Relaxed crystal structures

GeSbSe4 (R-3m), relaxed in r2SCAN+rVV10:
{"group": "R-3m", "cell": {"a": 3.7, "c": 41.099}, "sites": [["Ge", "3a", 0, 0, 0], ["Sb", "3b", 0, 0, 0.5], ["Se", "6c", 0, 0, 0.2083], ["Se", "6c", 0, 0, 0.2977]]}

GeSbSe4 (C2/m), relaxed in r2SCAN+rVV10:
{"group": "C2/m", "cell": {"a": 31.39, "b": 3.837, "c": 5.83, "beta": 104.45}, "sites": [["Sb", "4i", 0.2002, 0.5, 0.2794], ["Ge", "4i", 0.0878, 0, 0.0568], ["Se", "4i", 0.2662, 0, 0.2652], ["Se", "4i", 0.143, 0, 0.4154], ["Se", "4i", 0.0938, 0.5, 0.8096], ["Se", "4i", 0.0238, 0, 0.1939]]}

GeSbSe4 (Pm), relaxed in r2SCAN+rVV10:
{"group": "Pm", "cell": {"a": 14.703, "b": 3.81, "c": 12.067, "beta": 79.04}, "sites": [["Sb", "1a", 0.0819, 0, 0.1202], ["Sb", "1b", 0.577, 0.5, 0.1253], ["Sb", "1b", 0.9531, 0.5, 0.9122], ["Sb", "1a", 0.4581, 0, 0.9022], ["Se", "1b", 0.9348, 0.5, 0.1287], ["Se", "1a", 0.4343, 0, 0.1191], ["Se", "1a", 0.1, 0, 0.9038], ["Se", "1b", 0.6025, 0.5, 0.9078], ["Se", "1b", 0.2274, 0.5, 0.1085], ["Se", "1a", 0.7236, 0, 0.1139], ["Se", "1a", 0.8074, 0, 0.9275], ["Se", "1b", 0.3115, 0.5, 0.9218], ["Se", "1a", 0.2396, 0, 0.3785], ["Se", "1a", 0.4922, 0, 0.3823], ["Se", "1a", 0.7408, 0, 0.3951], ["Se", "1a", 0.9845, 0, 0.3998], ["Ge", "1b", 0.2193, 0.5, 0.5044], ["Ge", "1b", 0.4695, 0.5, 0.5071], ["Ge", "1b", 0.7191, 0.5, 0.5204], ["Ge", "1b", 0.9652, 0.5, 0.5246], ["Se", "1b", 0.3244, 0.5, 0.6331], ["Se", "1b", 0.57, 0.5, 0.6405], ["Se", "1b", 0.8207, 0.5, 0.6538], ["Se", "1b", 0.0779, 0.5, 0.642]]}

GeSbSe4 (C2/m), relaxed in r2SCAN+rVV10:
{"group": "C2/m", "cell": {"a": 6.811, "b": 11.571, "c": 9.748, "beta": 101.62}, "sites": [["Ge", "4i", 0.0704, 0, 0.2335], ["Sb", "4g", 0, 0.3307, 0], ["Se", "4i", 0.1674, 0, 0.4805], ["Se", "4i", 0.4013, 0, 0.1945], ["Se", "8j", 0.119, 0.1741, 0.8073]]}

GeSbSe4 (Imm2), relaxed in r2SCAN+rVV10:
{"group": "Imm2", "cell": {"a": 61.132, "b": 7.651, "c": 5.822}, "sites": [["Se", "2a", 0, 0, 0.192], ["Se", "2b", 0, 0.5, 0.1926], ["Ge", "4c", 0.0304, 0, 0.944], ["Ge", "4c", 0.5304, 0, 0.4444], ["Se", "8e", 0.0334, 0.2502, 0.6897], ["Se", "4c", 0.0586, 0, 0.2223], ["Se", "4c", 0.5586, 0, 0.7232], ["Sb", "8e", 0.0868, 0.2501, 0.0052], ["Se", "4c", 0.1196, 0, 0.9015], ["Se", "4c", 0.6197, 0, 0.4005], ["Se", "8e", 0.1038, 0.2499, 0.4149], ["Sb", "4c", 0.1362, 0, 0.313], ["Sb", "4c", 0.6371, 0, 0.8082], ["Se", "8e", 0.1649, 0.2509, 0.0929], ["Ge", "8e", 0.1932, 0.2496, 0.3695], ["Se", "4c", 0.1912, 0, 0.6224], ["Se", "4c", 0.69, 0, 0.1238], ["Se", "8e", 0.2258, 0.2431, 0.1394], ["Se", "4c", 0.2429, 0, 0.3011]]}

GeSbSe4 (Cm), relaxed in r2SCAN+rVV10:
{"group": "Cm", "cell": {"a": 61.565, "b": 7.641, "c": 5.808, "beta": 95.51}, "sites": [["Ge", "2a", 0, 0, 0.971], ["Ge", "2a", 0.5, 0, 0.9713], ["Se", "4b", 0.0001, 0.2501, 0.7132], ["Se", "2a", 0.03, 0, 0.2563], ["Se", "2a", 0.5299, 0, 0.2565], ["Se", "2a", 0.9699, 0, 0.1923], ["Se", "2a", 0.4698, 0, 0.1929], ["Sb", "4b", 0.0572, 0.25, 0.0533], ["Sb", "4b", 0.9428, 0.2501, 0.9313], ["Se", "2a", 0.0899, 0, 0.9783], ["Se", "2a", 0.5899, 0, 0.9778], ["Se", "2a", 0.9102, 0, 0.788], ["Se", "2a", 0.4102, 0, 0.7872], ["Se", "4b", 0.0748, 0.2501, 0.4784], ["Se", "4b", 0.9249, 0.2498, 0.3187], ["Sb", "2a", 0.1074, 0, 0.4045], ["Sb", "2a", 0.6074, 0, 0.4037], ["Sb", "2a", 0.8927, 0, 0.1783], ["Sb", "2a", 0.3919, 0, 0.1734], ["Se", "4b", 0.1356, 0.2497, 0.2134], ["Se", "4b", 0.8645, 0.2509, 0.9232], ["Ge", "4b", 0.1634, 0.2505, 0.5236], ["Ge", "4b", 0.8359, 0.2498, 0.1672], ["Se", "2a", 0.1603, 0, 0.7749], ["Se", "2a", 0.6597, 0, 0.7748], ["Se", "2a", 0.8377, 0, 0.423], ["Se", "2a", 0.3389, 0, 0.4265], ["Se", "4b", 0.8034, 0.2451, 0.9035], ["Se", "2a", 0.7866, 0, 0.0465], ["Se", "4b", 0.1943, 0.2487, 0.3126], ["Ge", "4b", 0.224, 0.2491, 0.6017], ["Se", "2a", 0.227, 0, 0.8568], ["Se", "2a", 0.7241, 0, 0.8559], ["Se", "4b", 0.2532, 0.2466, 0.353], ["Se", "2a", 0.2724, 0, 0.4961]]}

Ge2Sb2Se7 (Pmmn), relaxed in r2SCAN+rVV10:
{"group": "Pmmn", "origin": 2, "cell": {"a": 27.312, "b": 3.823, "c": 5.849}, "sites": [["Se", "2a", 0.25, 0.25, 0.031], ["Ge", "4f", 0.1818, 0.25, 0.7845], ["Se", "4f", 0.8249, 0.25, 0.469], ["Se", "4f", 0.119, 0.25, 0.0628], ["Sb", "4f", 0.9443, 0.25, 0.1523], ["Se", "4f", 0.9821, 0.25, 0.7439]]}

GeSbSe4 (P-1), relaxed in r2SCAN+rVV10:
{"group": "P-1", "cell": {"a": 45.687, "b": 7.621, "c": 5.87, "alpha": 90.25, "beta": 90.97, "gamma": 85.65}, "sites": [["Ge", "2i", 0.1091, 0.8252, 0.7992], ["Ge", "2i", 0.1091, 0.3252, 0.7993], ["Se", "2i", 0.105, 0.0763, 0.5456], ["Se", "2i", 0.105, 0.5763, 0.5456], ["Se", "2i", 0.0715, 0.8427, 0.0722], ["Se", "2i", 0.0715, 0.3427, 0.0722], ["Sb", "2i", 0.0334, 0.1094, 0.8526], ["Sb", "2i", 0.0334, 0.6094, 0.8525], ["Se", "2i", 0.9892, 0.8789, 0.7431], ["Se", "2i", 0.9892, 0.3789, 0.7431], ["Se", "2i", 0.15, 0.8078, 0.0499], ["Se", "2i", 0.15, 0.3079, 0.05], ["Ge", "2i", 0.1908, 0.7878, 0.8093], ["Ge", "2i", 0.1908, 0.2881, 0.8094], ["Se", "2i", 0.1948, 0.0354, 0.5568], ["Se", "2i", 0.1948, 0.5353, 0.5564], ["Se", "2i", 0.2285, 0.7707, 0.0911], ["Se", "2i", 0.2285, 0.2716, 0.0916], ["Sb", "2i", 0.2665, 0.0034, 0.8801], ["Sb", "2i", 0.2665, 0.5031, 0.8806], ["Se", "2i", 0.3106, 0.7337, 0.7812], ["Se", "2i", 0.3107, 0.2317, 0.782], ["Se", "2i", 0.289, 0.9945, 0.2901], ["Se", "2i", 0.2895, 0.4945, 0.29], ["Sb", "2i", 0.3331, 0.7249, 0.1911], ["Sb", "2i", 0.3337, 0.2225, 0.1906], ["Se", "2i", 0.3722, 0.957, 0.9791], ["Se", "2i", 0.3706, 0.4554, 0.9814], ["Ge", "2i", 0.4101, 0.9365, 0.2592], ["Ge", "2i", 0.4085, 0.442, 0.2623], ["Se", "2i", 0.4059, 0.6925, 0.5163], ["Se", "2i", 0.4071, 0.191, 0.5127], ["Se", "2i", 0.4546, 0.9043, 1.0424], ["Se", "2i", 0.4491, 0.4371, 1.0166], ["Se", "2i", 0.4864, 0.4685, 0.2763], ["Se", "2i", 0.4878, 0.7968, 0.3093]]}

Ge2Sb2Se7 (Cmcm), relaxed in r2SCAN+rVV10:
{"group": "Cmcm", "cell": {"a": 3.806, "b": 12.272, "c": 27.398}, "sites": [["Se", "4c", 0, 0.2648, 0.25], ["Ge", "8f", 0, 0.145, 0.1826], ["Se", "8f", 0, 0.524, 0.1773], ["Se", "8f", 0, 0.2715, 0.1179], ["Sb", "8f", 0, 0.6707, 0.0541], ["Se", "8f", 0, 0.1301, 0.9794]]}

GeSbSe4 (P-1), relaxed in r2SCAN+rVV10:
{"group": "P-1", "cell": {"a": 16.053, "b": 7.545, "c": 5.932, "alpha": 90.48, "beta": 80.14, "gamma": 99.44}, "sites": [["Ge", "2i", 0.3174, 0.988, 0.6136], ["Ge", "2i", 0.3153, 0.4571, 0.6204], ["Se", "2i", 0.2841, 0.213, 0.3716], ["Se", "2i", 0.3179, 0.7213, 0.3831], ["Se", "2i", 0.2147, 0.9443, 0.9518], ["Se", "2i", 0.2086, 0.4522, 0.9523], ["Sb", "2i", 0.0954, 0.1547, 0.806], ["Sb", "2i", 0.0976, 0.6555, 0.7966], ["Se", "2i", 0.9656, 0.8632, 0.7585], ["Se", "2i", 0.966, 0.3599, 0.767], ["Se", "2i", 0.4585, 0.1177, 0.6775], ["Se", "2i", 0.4313, 0.4057, 0.8036]]}

GeSbSe4 (C2/c), relaxed in r2SCAN+rVV10:
{"group": "C2/c", "cell": {"a": 18.073, "b": 6.792, "c": 11.699, "beta": 104.09}, "sites": [["Ge", "8f", 0.1215, 0.0295, 0.3814], ["Sb", "8f", 0.1851, 0.4792, 0.9299], ["Se", "8f", 0.0559, 0.1595, 0.7146], ["Se", "8f", 0.0601, 0.3192, 0.4179], ["Se", "8f", 0.135, 0.1865, 0.0432], ["Se", "8f", 0.2459, 0.1044, 0.3557]]}
